Relaxed structures: amorphous SiO2/HfO2 with an oxide layer of 75% Lu and 25% Nd

Each slab has the added oxide between SiO2 below and HfO2 above. Learned potentials melted, quenched and relaxed it. DFT then relaxed only its middle, for up to 12 steps.

A slab (Hf24Lu6Nd2O108Si24), relaxed in r2SCAN:
164
Lattice="10.5 0 0 0 10.5 0 0 0 29" pbc="T T F"
O 5.676 0.878 5.085
O 5.989 3.707 5.217
O 4.788 8.552 5.301
O 7.83 5.786 5.492
O 5.156 6.067 5.847
O -0.001 6.681 5.94
Si 5.198 10.013 5.904
Si 5.959 2.256 5.967
Si 6.423 5.077 5.993
O 2.629 6.923 5.979
Si 4.192 7.309 6.207
Si 8.938 6.659 6.347
O 8.448 8.192 6.34
O 2.158 2.069 6.361
O 1.403 4.589 6.356
O 8.978 0.225 6.575
O 7.445 2.252 6.59
O 3.774 10.405 6.573
Si 1.363 6.176 6.68
O 10.113 2.678 6.883
O 6.44 9.789 6.925
Si 1.163 3.161 7.043
O 4.737 2.256 7.067
Si 8.029 9.513 7.133
Si 3.377 1.341 7.157
Si 8.837 1.728 7.188
O 6.666 4.734 7.587
O 4.245 7.67 7.804
O 8.926 6.031 7.858
O 1.363 6.406 8.307
O 6.693 7.176 8.428
Si 7.486 5.762 8.541
O 1.645 3.34 8.599
O 2.813 1.052 8.654
O 8.263 9.516 8.743
O 8.643 1.626 8.795
Si 5.213 7.354 9.045
Si 2.539 2.405 9.579
O 4.752 5.897 9.562
Si 8.529 0.246 9.766
Si 1.128 6.213 9.87
O 3.766 3.419 9.971
O 7.714 5.207 10.022
O 5.136 8.595 10.079
O 10.354 5.347 10.324
O 0.912 7.72 10.525
Si 3.947 4.924 10.567
O 2.425 5.639 10.708
O 9.762 10.012 10.718
O 7.427 0.596 10.898
O 1.82 1.889 10.913
O 8.84 7.39 10.917
Si 8.901 5.73 11.014
Si 10.055 8.414 11.195
O 3.668 0.092 11.25
Si 4.512 9.225 11.454
O 4.763 4.949 11.923
Si 2.668 1.099 12.095
O 3.677 8.106 12.185
O 8.763 5.107 12.444
Si 6.999 0.226 12.458
O 5.766 9.636 12.454
O 10.478 8.475 12.748
Lu 2.067 7.061 12.766
O 1.584 0.278 12.961
O 3.421 2.132 13.019
Hf 10.118 0.119 13.227
O 8.184 9.915 13.177
O 6.586 1.545 13.292
Si 4.729 5.312 13.549
O 9.49 1.905 13.808
Nd 7.777 3.646 13.832
O 3.167 5.616 13.832
O 5.661 6.584 13.92
O 5.48 4.01 14.21
Lu 4.767 1.93 14.539
O 2.064 8.05 14.563
Nd 5.581 8.533 14.933
O 10.377 10.185 15.125
O 4.139 10.383 15.067
O 9.546 6.003 15.355
Lu 9.585 8.145 15.693
Lu 2.183 10.251 15.874
Lu 9.792 1.679 15.954
O 0.359 3.572 15.985
Si 2.251 7.295 15.983
O 8.001 3.023 16.082
Si 0.047 5.133 16.233
O 1.524 5.86 16.228
O 7.631 8.551 16.244
O 3.795 7.694 16.394
O 4.349 2.421 16.556
O 1.102 8.352 16.632
O 1.28 1.435 16.922
O 9.948 4.796 17.824
Hf 7.805 3.419 18.005
O 6.07 4.556 18.027
O 9.513 7.273 18.026
O 9.592 9.707 18.032
Hf 0.912 3.078 18.143
O 6.03 7.219 18.129
O 2.665 9.73 18.084
O 5.85 9.693 18.083
O 9.428 2.2 18.235
O 2.674 4.109 18.24
Hf 4.55 3.186 18.251
Hf 7.711 8.473 18.311
O 2.441 7.122 18.398
Hf 4.253 8.215 18.439
Hf 0.722 8.329 18.626
O 6.596 2.029 18.711
O 4.159 1.591 19.465
Hf 5.902 0.389 19.632
Lu 9.673 0.574 19.616
O 1.116 1.724 19.62
Hf 2.573 0.402 19.707
Hf 2.553 5.6 19.713
Hf 6.079 5.831 19.655
Hf 9.551 5.836 19.656
O 7.95 4.393 19.95
O 4.32 6.858 19.946
O 7.82 7 19.873
O 7.721 9.88 19.992
O 0.766 4.368 20.061
O 4.381 4.386 20.148
O 0.691 6.91 20.07
O 4.281 9.577 20.161
O 0.855 9.667 20.155
O 2.563 0.285 21.791
O 6.062 0.289 21.792
O 9.555 0.29 21.792
O 2.564 5.535 21.79
O 6.061 5.538 21.79
O 9.555 5.539 21.791
O 2.567 3.009 21.982
O 6.068 3.012 21.988
O 9.567 3.013 21.988
O 2.568 8.26 21.983
O 6.068 8.262 21.988
O 9.566 8.264 21.988
Hf 0.817 4.126 22.274
Hf 4.317 4.127 22.275
Hf 7.816 4.129 22.277
Hf 0.818 9.376 22.275
Hf 4.318 9.376 22.276
Hf 7.816 9.379 22.279
Hf 2.567 1.54 23.375
Hf 6.067 1.541 23.377
Hf 9.566 1.543 23.377
Hf 2.568 6.789 23.373
Hf 6.067 6.789 23.376
Hf 9.566 6.792 23.376
O 0.814 0.247 23.744
O 4.318 0.246 23.747
O 0.814 5.496 23.742
O 4.317 5.495 23.746
O 7.812 5.499 23.749
O 7.812 0.25 23.752
O 0.82 2.688 23.801
O 4.315 2.688 23.802
O 7.818 2.691 23.803
O 0.82 7.937 23.8
O 4.317 7.937 23.802
O 7.819 7.94 23.804

A slab (Hf24Lu6Nd2O108Si24), relaxed in r2SCAN:
164
Lattice="10.5 0 0 0 10.5 0 0 0 29" pbc="T T F"
O 8.543 4.627 5.148
O 1.223 1.496 5.179
O 0.797 4.043 5.172
O 10.306 6.548 5.17
O 5.775 4.204 5.409
O 3.434 2.932 5.463
O 0.224 9.252 5.508
Si 10.056 5 5.652
Si 1.808 2.898 5.788
Si 1.114 0.074 5.96
Si 7.151 4.893 5.972
O 6.842 6.506 6.004
O 2.092 7.518 6
O 2.669 10.062 6.014
Si 0.482 7.724 6.052
O 4.549 8.046 6.31
Si 4.738 3.371 6.366
Si 3.081 8.616 6.648
Si 5.918 7.465 6.941
O 5.706 2.26 7.136
O 0.391 0.531 7.329
O 10.038 4.964 7.284
O 1.788 3.089 7.426
O 7.397 4.171 7.419
O 6.677 8.809 7.423
O 8.363 1.619 7.514
O 4.088 4.281 7.562
O 0.072 7.45 7.628
Si 7.131 2.637 7.903
Si 9.507 0.617 8.136
O 5.611 6.534 8.233
O 2.691 8.867 8.213
O 8.942 9.605 8.241
Si 2.647 4.184 8.298
O 1.87 5.605 8.288
Si 0.286 5.98 8.308
Si 7.537 9.067 8.769
O 6.929 2.631 9.491
O 7.791 7.577 9.475
O 9.881 1.153 9.604
Si 6.442 6.6 9.648
O 10.307 5.985 9.827
Si 2.494 8.908 9.836
O 6.525 9.822 9.784
O 2.833 3.859 9.865
O 6.843 5.179 10.238
O 1.366 10.018 10.169
O 1.88 7.549 10.47
O 3.915 9.378 10.526
Si 7.068 3.641 10.75
Si 0.129 0.311 10.789
O 5.645 7.469 10.762
Si 5.479 9.107 10.883
Si 0.685 6.589 11.084
Si 2.747 4.339 11.423
O 8.42 3.43 11.538
O 9.348 10.084 11.537
O 5.839 3.252 11.772
O 1.48 5.328 11.753
O 0.529 1.397 11.888
O 4.115 5.19 11.862
O 10.119 7.25 12.072
Lu 8.381 8.387 12.239
O 2.68 3.064 12.346
O 6.178 9.517 12.266
Lu 8.983 1.742 12.568
Si 5.213 4.384 12.736
O 6.535 5.186 13.361
Lu 1.847 1.621 13.549
O 1.704 9.99 13.755
O 7.724 1.004 14.076
O 4.512 3.863 14.088
O 4.138 8.529 14.147
O 10.078 2.579 14.192
O 7.819 8.495 14.271
O 3.958 0.6 14.359
Lu 6.018 10.171 14.373
Si 3.085 9.721 14.486
Si 7.18 5.109 14.857
O 8.693 5.736 14.994
Lu 0.213 4.297 15.068
O 2.107 3.071 15.234
Si 3.48 3.946 15.297
O 7.098 3.712 15.709
O 2.809 5.399 15.707
O 6.301 6.086 15.84
Lu 8.259 1.885 15.902
Hf 7.974 7.633 15.999
Nd 4.204 7.308 16.059
O 2.778 9.351 16.115
O 6.088 8.757 16.265
O 6.445 0.834 16.39
O 9.758 8.379 16.491
O 4.397 3.574 16.592
O 9.842 3.453 16.724
Hf 6.097 4.296 17.593
Hf 6.344 10.037 17.807
O 0.822 0.336 18.018
O 8.395 0.469 17.972
O 7.861 5.721 18.022
O 4.759 5.779 18.038
O 7.807 8.469 18.045
Hf 2.624 9.689 18.035
O 4.381 0.288 18.15
Nd 2.811 4.457 18.136
O 0.652 5.437 18.154
Hf 9.788 9.295 18.22
O 3.77 8.096 18.331
O 7.625 3.115 18.425
Hf 9.37 4.363 18.419
O 1.181 8.357 18.637
O 5.037 3.261 19.02
O 2.474 2.593 19.338
O 9.901 2.774 19.601
Hf 0.913 1.41 19.705
Hf 4.324 1.593 19.666
Hf 8.144 1.576 19.651
Hf 0.723 6.742 19.699
Hf 4.611 6.904 19.722
Hf 7.724 7.05 19.655
O 9.55 7.985 19.794
O 6.081 8.234 19.805
O 6.285 0.681 19.927
O 2.62 0.168 20.144
O 2.664 5.888 20.085
O 9.678 0.241 20.195
O 9.563 5.507 20.197
O 6.219 5.645 20.211
O 0.904 1.504 21.812
O 4.411 1.501 21.807
O 7.916 1.501 21.808
O 0.914 6.756 21.821
O 4.42 6.756 21.813
O 7.915 6.754 21.816
O 0.911 4.23 22.011
O 4.415 4.228 21.998
O 7.914 4.226 22.007
O 0.909 9.476 22.013
O 4.41 9.476 22.006
O 7.914 9.473 22.009
Hf 2.66 0.093 22.296
Hf 6.163 0.089 22.29
Hf 9.66 0.093 22.297
Hf 2.665 5.346 22.297
Hf 6.165 5.345 22.295
Hf 9.662 5.346 22.303
Hf 0.91 2.758 23.397
Hf 4.412 2.758 23.389
Hf 7.911 2.753 23.394
Hf 0.911 8.009 23.407
Hf 4.413 8.007 23.4
Hf 7.912 8.006 23.403
O 2.66 1.466 23.764
O 6.163 1.462 23.759
O 9.658 1.463 23.77
O 2.665 3.906 23.819
O 6.159 3.904 23.82
O 9.66 3.905 23.827
O 2.671 6.714 23.771
O 6.163 6.712 23.773
O 9.661 6.713 23.779
O 2.661 9.157 23.827
O 6.162 9.155 23.823
O 9.66 9.157 23.831

A slab (Hf24Lu6Nd2O108Si24), relaxed in r2SCAN:
164
Lattice="10.5 0 0 0 10.5 0 0 0 29" pbc="T T F"
O 4.267 8.167 5.219
O 4.216 2.88 5.347
O 5.078 5.465 5.272
O 3.462 0.288 5.462
O 1.594 2.156 5.741
O 9.48 2.924 5.659
O 6.843 3.628 5.711
Si 5.203 6.975 5.898
O 1.657 8.867 5.858
Si 3.172 1.799 6.018
Si 5.261 3.991 5.972
O 6.788 7.422 6
Si 3.259 9.254 5.969
O 10.28 0.239 6.094
O 8.656 5.58 6.181
O 9.494 8.159 6.23
Si 0.085 1.847 6.29
Si 8.335 3.964 6.286
Si 0.212 9.227 6.581
Si 8.275 7.118 6.662
O 4.516 6.729 7.338
O 3.715 9.208 7.539
O 3.427 1.845 7.629
O 4.916 3.97 7.584
O 0.013 2.103 7.892
O 8.313 3.641 7.866
O 0.502 9.185 8.2
O 8.092 7.309 8.282
Si 3.869 7.798 8.337
Si 4.4 2.756 8.558
Si 9.313 2.744 8.76
O 2.362 7.375 8.765
O 5.733 1.923 8.953
Si 0.928 7.914 9.235
O 0.073 6.483 9.305
O 8.354 1.681 9.487
O 4.618 8.114 9.684
O 9.885 3.874 9.838
Si 8.048 7.627 9.865
Si 6.91 2.258 9.961
O 3.811 3.15 9.976
O 6.95 3.876 10.069
O 1.843 4.721 10.085
O 9.306 8.564 10.196
Si 0.307 5.163 10.274
O 6.898 8.596 10.459
O 8.018 6.224 10.765
O 1.143 8.423 10.808
Si 5.358 8.819 10.899
Si 2.638 3.617 10.989
Si 7.183 4.898 11.242
O 4.963 10.351 11.244
O 6.713 1.737 11.437
O 1.694 2.434 11.495
Si 10.232 8.864 11.503
O 5.78 5.4 11.84
O 0.179 5.594 11.868
O 10.176 10.356 12.049
O 4.998 7.926 12.185
Si 5.682 0.876 12.318
O 3.251 4.404 12.265
O 7.998 4.202 12.501
O 9.527 8.073 12.765
Si 5.515 6.592 12.915
Nd 0.912 1.355 13.221
O 4.917 1.898 13.314
Lu 2.018 5.92 13.27
O 6.567 10.447 13.305
Lu 9.123 6.072 13.431
O 8.872 1.596 13.517
O 2.752 0.105 13.585
Si 8.497 3.117 13.716
O 6.901 6.848 13.749
Lu 8.596 9.906 13.743
O 4.342 6.157 13.94
O 2.141 8.006 13.952
O 9.82 3.947 14.1
Lu 4.213 3.846 14.251
Si 3.061 9.284 14.403
O 2.17 4.275 14.679
O 7.254 3.211 14.839
O 0.319 6.362 14.763
O 4.625 9.039 14.779
O 10.304 9.903 14.992
Nd 5.632 0.618 15.366
Hf 0.66 8.253 15.589
Lu 5.767 7.417 15.674
O 7.31 9.316 15.685
O 5.685 5.098 15.846
Lu 0.439 4.424 15.917
O 2.422 9.458 15.914
O 4.229 2.485 15.955
Si 7.088 4.364 16.004
O 8.336 5.418 15.969
O 9.689 2.802 16.612
O 9.39 7.825 16.588
O 4.437 7.814 17.442
O 4.489 0.307 17.526
O 7.098 0.692 17.501
O 1.943 3.631 17.474
O 7.191 3.709 17.525
O 1.544 7.787 17.465
Hf 8.209 9.236 17.506
Hf 3.323 2.147 17.636
O 6.954 7.45 17.624
O 1.952 0.626 17.757
Hf 8.603 6.225 17.907
Hf 3.086 9.252 17.858
Hf 8.617 2.049 17.989
O 10.414 5.368 18.131
O 9.576 0.142 18.204
O 4.803 2.471 18.984
O 9.374 7.751 19.017
Hf 5.821 0.502 19.156
Hf 1.014 3.966 19.196
Hf 0.778 7.326 19.206
Hf 5.57 7.603 19.156
Hf 0.716 0.672 19.264
O 10.096 2.449 19.337
Hf 6.04 4.089 19.273
O 4.949 5.69 19.25
O 7.099 9.326 19.43
O 4.493 9.312 19.544
O 7.593 5.553 19.598
O 1.717 9.22 19.605
O 2.128 2.244 19.722
O 7.276 2.199 19.713
O 1.92 5.72 19.756
O 0.863 0.488 21.337
O 6.112 0.485 21.338
O 0.863 3.986 21.339
O 6.11 3.987 21.339
O 0.863 7.487 21.336
O 6.113 7.483 21.337
O 3.39 0.487 21.538
O 8.643 0.484 21.537
O 3.39 3.989 21.537
O 8.64 3.981 21.538
O 3.391 7.487 21.535
O 8.641 7.484 21.535
Hf 2.28 2.238 21.822
Hf 7.529 2.232 21.823
Hf 2.279 5.739 21.822
Hf 7.53 5.733 21.822
Hf 2.28 9.236 21.822
Hf 7.531 9.235 21.822
Hf 4.865 0.485 22.924
Hf 10.119 0.482 22.925
Hf 4.865 3.987 22.925
Hf 10.116 3.981 22.925
Hf 4.868 7.485 22.924
Hf 10.115 7.483 22.923
O 0.914 2.234 23.295
O 6.16 2.234 23.294
O 8.973 2.232 23.35
O 0.914 5.737 23.296
O 3.723 5.739 23.349
O 6.164 5.738 23.296
O 8.973 5.733 23.347
O 0.914 9.234 23.295
O 3.722 9.235 23.349
O 6.163 9.238 23.294
O 8.973 9.233 23.349
O 3.72 2.239 23.35

A slab (Hf24Lu6Nd2O108Si24), relaxed in r2SCAN:
164
Lattice="10.5 0 0 0 10.5 0 0 0 29" pbc="T T F"
O 6.141 0.869 5.139
O 5.346 5.989 5.318
O 4.824 8.987 5.26
O 8.602 1.873 5.426
O 6.362 3.542 5.366
O 3.577 0.885 5.76
Si 7.016 2.098 5.766
Si 4.957 0.007 5.867
O 0.947 1.643 5.9
O 10.083 3.88 5.889
Si 5.143 7.518 5.927
O 1.465 5.712 5.994
O 9.335 6.486 5.95
Si 9.977 2.309 6.235
Si 5.979 4.816 6.296
Si 10.425 5.354 6.446
O 6.708 7.78 6.408
Si 2.174 0.802 6.58
O 1.809 9.721 6.552
Si 7.979 6.825 6.826
O 3.753 7.246 6.791
O 7.331 5.355 7.015
Si 2.366 6.455 7.145
O 6.782 2.084 7.379
O 5.356 10.391 7.465
O 5.014 4.557 7.576
O 1.222 7.476 7.69
O 9.706 1.882 7.782
Si 1.21 9.049 7.9
O 10.347 5.186 8.061
O 8.545 7.534 8.146
Si 6.513 0.741 8.236
O 2.41 1.189 8.176
O 10.334 9.829 8.175
O 2.702 5.34 8.272
O 7.905 10.429 8.255
Si 9.359 0.531 8.616
Si 4.13 4.897 8.893
O 2.214 9.293 9.142
Si 2.46 0.322 9.577
Si 10.127 5.527 9.631
O 6.174 1.249 9.716
Si 8.604 7.282 9.722
O 5.006 5.919 9.822
O 3.909 3.607 9.862
O 8.443 5.639 9.896
O 10.225 7.176 10.029
O 9.318 0.87 10.197
O 3.832 0.395 10.352
O 7.602 8.27 10.48
O 1.338 0.686 10.684
O 0.13 4.525 10.724
Si 5.236 0.842 10.957
Si 10.404 0.808 11.389
Si 5.53 5.865 11.385
Si 3.942 3.46 11.482
O 5.893 10.051 11.665
O 4.94 2.2 11.832
Si 6.655 8.622 11.788
O 6.816 5.108 11.884
O 5.577 7.417 11.87
O 2.457 3.187 12.004
O 4.317 4.944 12.136
O 10.422 2.244 12.168
Nd 8.863 4.277 12.214
O 10.019 10.212 12.514
Si 1.174 3.026 12.949
O 7.736 8.723 12.979
Si 8.672 9.941 13.542
O 7.868 0.812 13.602
O 0.401 4.274 13.598
O 1.678 2.104 14.193
O 8.159 4.063 14.542
O 4.511 7.79 14.527
O 1.65 8.861 14.525
O 5.378 3.377 14.733
Nd 4.348 5.467 14.727
O 9.435 9.386 14.859
Lu 0.774 0.254 14.979
Lu 7.236 2.078 15.187
Lu 3.858 2.203 15.548
Lu 0.218 7.729 15.608
O 9.65 1.688 15.674
Lu 0.488 3.466 15.743
Si 7.878 5.161 15.688
Hf 3.318 8.626 15.674
O 2.736 0.348 15.829
O 5.613 0.849 15.839
O 2.612 4.16 15.84
O 6.427 5.882 15.752
O 9.266 6.035 15.78
O 2.281 6.844 15.974
O 7.87 4.502 17.245
O 0.718 9.79 17.178
O 7.473 1.903 17.48
O 0.962 1.991 17.508
O 4.313 7.057 17.505
O 4.08 9.638 17.512
Lu 9.349 0.568 17.641
O 0.583 4.629 17.573
O 4.353 4.588 17.591
Hf 2.552 5.6 17.639
O 0.358 7.191 17.644
O 7.563 9.823 17.555
O 4.041 1.842 17.706
Hf 5.882 0.446 17.795
Hf 2.393 0.476 17.935
Hf 5.974 5.849 17.933
O 7.702 7.024 17.875
Hf 9.406 5.829 18.09
Hf 7.706 3.057 19.139
Hf 0.711 3.144 19.181
Hf 4.251 3.188 19.179
O 2.463 4.216 19.249
Hf 4.125 8.317 19.151
Hf 0.622 8.431 19.194
Hf 7.652 8.543 19.174
O 6.096 4.3 19.298
O 9.455 9.531 19.278
O 9.366 4.276 19.398
O 2.421 6.931 19.437
O 2.346 9.517 19.355
O 5.827 9.506 19.366
O 9.429 1.767 19.496
O 5.917 1.744 19.566
O 5.81 6.979 19.624
O 2.359 1.709 19.652
O 9.469 7.013 19.714
O 0.658 2.865 21.274
O 4.152 2.868 21.272
O 7.66 2.865 21.271
O 0.657 8.115 21.269
O 4.152 8.117 21.269
O 7.659 8.115 21.267
O 0.661 0.339 21.464
O 4.16 0.342 21.463
O 7.661 0.34 21.465
O 0.662 5.587 21.465
O 4.159 5.591 21.464
O 7.662 5.589 21.459
Hf 2.409 1.459 21.757
Hf 5.911 1.457 21.755
Hf 9.412 1.457 21.757
Hf 2.41 6.708 21.755
Hf 5.912 6.707 21.75
Hf 9.412 6.706 21.752
Hf 0.661 4.122 22.858
Hf 4.16 4.125 22.855
Hf 7.662 4.123 22.852
Hf 0.66 9.37 22.854
Hf 4.159 9.374 22.853
Hf 7.661 9.369 22.852
O 2.409 2.832 23.229
O 5.909 2.833 23.223
O 9.411 2.829 23.227
O 2.408 8.081 23.225
O 5.91 8.081 23.218
O 9.409 8.078 23.221
O 2.411 0.023 23.283
O 5.91 0.021 23.282
O 9.411 0.02 23.284
O 2.413 5.274 23.285
O 5.913 5.273 23.279
O 9.409 5.272 23.281

A slab (Hf24Lu6Nd2O108Si24), relaxed in r2SCAN:
164
Lattice="10.5 0 0 0 10.5 0 0 0 29" pbc="T T F"
O 1.266 4.502 5.133
O 0.423 7.21 5.242
O 9.204 5.132 5.311
O 2.024 1.841 5.459
O 6.231 4.824 5.498
O 1.295 9.807 5.527
O 7.524 7.031 5.567
O 6.347 9.361 5.648
Si 0.225 5.643 5.698
O 9.134 9.117 5.682
O 3.734 3.728 5.843
Si 7.704 5.474 5.905
Si 2.143 3.384 5.963
Si 0.193 8.676 5.967
Si 7.675 8.526 6.129
O 3.873 10.435 6.051
Si 2.305 0.413 6.192
Si 4.957 4.532 6.527
Si 5.14 9.681 6.724
O 4.251 5.845 7.165
O 0.579 5.734 7.292
O 1.551 3.405 7.504
O 7.866 5.01 7.454
O 4.654 8.32 7.463
O 0.396 8.59 7.559
O 5.615 3.677 7.744
O 2.048 0.667 7.776
O 7.579 8.41 7.754
O 5.914 10.472 7.925
O 7.849 2.363 8.193
Si 7.139 3.821 8.273
Si 4.088 7.032 8.253
Si 1.022 4.642 8.416
O 2.556 7.418 8.603
Si 7.001 9.549 8.749
O 10.068 4.035 8.884
Si 1.189 8.236 8.907
O 8.218 0.032 9.267
Si 2.177 0.653 9.417
Si 7.859 1.562 9.619
O 4.787 6.597 9.588
O 3.751 0.951 9.751
O 7.535 4.33 9.809
O 1.692 5.114 9.799
O 1.791 9.518 9.77
O 0.342 7.34 9.965
O 6.382 8.853 10.069
Si 9.112 3.992 10.165
O 6.393 1.592 10.298
O 1.213 1.448 10.405
O 8.962 2.372 10.591
Si 4.798 1.786 10.703
Si 0.684 5.96 10.844
O 4.463 3.314 10.909
O 9.868 5.009 11.194
Nd 4.67 5.507 11.469
Si 6.923 8.272 11.486
O 8.584 8.262 11.455
O 6.549 6.756 11.941
Lu 2.077 8.53 11.885
O 4.85 0.935 12.114
O 1.509 6.431 12.09
O 0.281 9.467 12.42
Nd 0.155 1.426 12.458
O 3.868 7.62 12.538
O 8.72 0.207 12.591
Si 9.226 9.16 12.645
O 6.591 9.166 12.788
O 2.647 10.132 13.123
Si 3.791 0.702 13.38
Lu 6.844 0.868 13.412
O 8.688 2.617 13.545
O 3.024 2.092 13.639
O 6.155 2.991 13.927
O 4.296 5.588 13.965
Lu 7.109 7.117 14.092
Si 3.87 7.159 14.087
O 8.944 8.445 14.107
Si 7.661 3.55 14.386
O 7.712 5.157 14.353
O 4.936 0.273 14.468
Lu 4.074 3.562 14.679
O 2.522 7.651 14.88
O 5.106 7.87 14.897
O 2.175 4.149 15.363
O 7.313 0.051 15.472
O 0.301 9.906 15.651
O 7.722 3.069 15.986
Hf 8.878 9.39 16.022
Hf 5.585 9.512 16.04
O 7.284 8.027 16.127
Hf 1.999 9.075 16.149
O -0.001 2.86 16.445
O 4.551 2.503 16.505
O 3.621 10.128 16.511
Si 1.312 3.811 16.61
Hf 6.424 2.679 17.296
O 1.175 5.139 17.601
O 2.079 2.772 17.739
O 5.857 4.748 17.66
O 9.308 8.201 17.683
O 9.033 0.254 17.77
O 1.694 0.268 17.927
O 5.689 0.626 17.862
Hf 3.626 1.307 17.872
Hf 0.069 1.535 17.944
Lu 7.027 6.819 17.938
O 1.735 8.083 17.888
O 5.352 8.465 17.867
O 8.907 5.624 18.078
Hf 0.097 6.759 18.389
O 7.275 3.029 19.089
O 4.216 2.733 19.268
O 10.341 2.955 19.305
Hf 5.713 9.697 19.418
Lu 1.942 4.152 19.481
Hf 8.796 4.263 19.544
O 7.294 8.294 19.495
Hf 1.702 9.464 19.517
Hf 8.916 9.481 19.483
Hf 5.331 4.364 19.564
O 3.67 10.377 19.718
O 0.114 8.207 19.878
O 0.19 0.279 19.953
O 7.315 0.253 20.049
O 3.689 5.434 19.957
O 0.205 5.513 20.016
O 7.092 5.509 20.024
O 1.945 4.322 21.643
O 5.449 4.313 21.646
O 8.945 4.317 21.644
O 1.94 9.568 21.643
O 5.446 9.564 21.648
O 8.937 9.567 21.647
O 1.946 1.592 21.845
O 8.943 1.592 21.847
O 1.943 6.844 21.829
O 5.442 6.838 21.837
O 8.94 6.842 21.833
O 5.446 1.589 21.852
Hf 0.192 0.478 22.133
Hf 3.693 0.478 22.139
Hf 7.194 0.475 22.14
Hf 0.192 5.727 22.121
Hf 3.691 5.725 22.127
Hf 7.192 5.723 22.127
Hf 1.946 3.064 23.229
Hf 5.447 3.06 23.234
Hf 8.947 3.063 23.231
Hf 1.942 8.308 23.223
Hf 5.444 8.305 23.227
Hf 8.941 8.306 23.226
O 0.194 4.353 23.595
O 3.693 4.351 23.599
O 7.197 4.35 23.602
O 0.193 7.157 23.649
O 0.188 9.597 23.598
O 3.688 9.596 23.601
O 7.191 9.594 23.607
O 0.197 1.912 23.66
O 3.695 1.912 23.666
O 7.197 1.91 23.668
O 3.69 7.156 23.653
O 7.192 7.154 23.654

A slab (Hf24Lu6Nd2O108Si24), relaxed in r2SCAN:
164
Lattice="10.5 0 0 0 10.5 0 0 0 29" pbc="T T F"
O 4.432 2.27 5.185
O 1.666 3.479 5.302
O 6.175 0.134 5.471
O 9.395 3.806 5.529
O 7.003 2.709 5.603
Si 5.783 1.675 5.912
Si 3.135 2.977 5.918
O 8.606 9.774 5.854
O 7.207 5.324 6.145
O 6.801 7.912 6.127
O 0.163 8.031 6.177
Si 0.353 3.848 6.254
Si 7.929 3.869 6.256
Si 7.053 9.508 6.297
O 0.58 0.2 6.411
O 3.737 4.37 6.483
O 2.503 6.864 6.63
Si 10.016 9.482 6.594
O 2.725 1.775 6.924
O 0.433 5.36 6.87
Si 6.63 6.561 7.032
Si 0.928 6.899 7.083
Si 3.577 5.791 7.229
O 5.041 6.431 7.321
Si 1.262 1.297 7.413
O 0.365 2.667 7.4
O 5.627 1.62 7.547
O 8.175 3.65 7.843
O 6.676 9.743 7.87
O 9.646 9.429 8.162
O 7.392 6.573 8.477
Si 6.426 0.661 8.605
O 0.65 7.372 8.639
O 2.892 5.455 8.661
O 1.536 0.612 8.842
O 7.923 1.244 8.867
Si 8.375 2.772 9.198
Si 10.252 8.506 9.351
O 9.908 2.921 9.669
O 9.444 5.454 9.722
O 5.482 0.445 9.893
Si 8.168 6.478 9.914
O 9.027 7.886 10.223
Si 2.749 5.288 10.258
Si 1.426 0.302 10.407
Si 10.326 4.299 10.427
O 3.88 8.828 10.43
O 0.707 9.311 10.409
O 1.417 4.362 10.469
O 7.611 3.139 10.634
O 2.259 6.74 10.827
Si 4.393 10.297 10.914
O 2.931 0.603 11.019
O 4.073 4.821 10.995
O 7.178 6.12 11.091
O 0.441 1.185 11.309
Si 3.138 7.875 11.54
O 9.714 4.204 11.947
Si 8.375 3.313 12.091
Lu 5.508 5.63 12.324
O 5 10.37 12.385
O 4.26 7.338 12.563
O 2.116 8.632 12.551
O 8.864 1.891 12.746
Si 10.257 0.966 12.772
O 9.5 10.023 12.897
O 7.283 3.939 13.129
Lu 0.047 8.195 13.072
Lu 7.181 10.265 13.25
O 7.085 8.245 13.496
O 4.805 3.801 13.693
O 0.963 1.123 13.829
Nd 3.605 1.501 13.753
O 6.072 1.597 13.915
Si 6.239 3.153 14.171
O 2.526 5.698 14.338
O 9.688 6.699 14.256
Lu 3.224 8.112 14.453
O 5.525 6.034 14.615
O 1.049 8.451 14.957
O 3.183 10.22 15.019
Nd 7.582 6.933 15.068
O 7.785 10.264 15.24
Hf 4.03 4.96 15.383
Lu 0.81 6.005 15.516
O 3.364 2.948 15.716
O 6.614 3.522 15.684
O 10.21 4.238 15.716
Lu 1.226 0.003 15.751
O 9.853 1.398 16.074
O 3.316 7.033 16.348
Si 8.57 0.467 16.392
Hf 10.337 3.156 17.231
O 1.652 4.24 17.445
O 4.747 4.485 17.393
O 9.144 9.8 17.407
O 7.725 1.313 17.503
O 1.536 1.531 17.558
Hf 6.559 3.07 17.637
O 0.854 6.692 17.621
O 4.629 9.666 17.572
O 8.444 3.926 17.717
O 8.121 7.223 17.718
O 1.425 9.28 17.691
Hf 3.159 2.85 17.796
O 4.956 1.846 17.855
O 5.362 7.207 18.039
Hf 3.359 8.248 17.96
Hf 10.143 8.178 18.222
Si 6.79 7.776 18.581
O 6.878 9.303 19.081
Hf 4.871 0.292 19.182
Hf 1.44 5.401 19.156
Hf 4.838 5.451 19.217
Hf 1.446 0.226 19.264
Hf 8.451 0.319 19.302
O 10.306 4.236 19.258
O 6.559 4.312 19.294
Hf 8.515 5.224 19.297
O 3.202 4.259 19.421
O 3.147 6.81 19.538
O 10.1 1.479 19.6
O 3.13 1.559 19.636
O 3.142 9.565 19.607
O 10.01 6.741 19.725
O 10.203 9.448 19.699
O 6.714 1.393 19.775
O 6.88 6.732 19.827
O 1.42 0.331 21.376
O 4.922 0.335 21.376
O 8.428 0.33 21.377
O 1.419 5.58 21.377
O 4.918 5.583 21.375
O 8.428 5.582 21.377
O 1.42 2.859 21.573
O 4.917 2.862 21.569
O 8.417 2.859 21.574
O 1.416 8.109 21.576
O 4.916 8.11 21.573
O 8.414 8.108 21.575
Hf 3.168 1.747 21.86
Hf 6.666 1.749 21.861
Hf 10.168 1.746 21.86
Hf 3.165 6.998 21.862
Hf 6.664 6.997 21.863
Hf 10.166 6.996 21.863
Hf 1.419 4.332 22.961
Hf 4.917 4.333 22.96
Hf 8.42 4.332 22.961
Hf 1.417 9.583 22.962
Hf 4.917 9.584 22.961
Hf 8.417 9.582 22.962
O 3.167 0.378 23.333
O 6.669 0.378 23.331
O 10.169 0.376 23.334
O 3.167 5.628 23.334
O 6.668 5.627 23.332
O 10.17 5.627 23.336
O 3.169 3.187 23.386
O 6.665 3.188 23.386
O 10.169 3.186 23.384
O 3.168 8.438 23.387
O 6.663 8.436 23.389
O 10.165 8.436 23.386
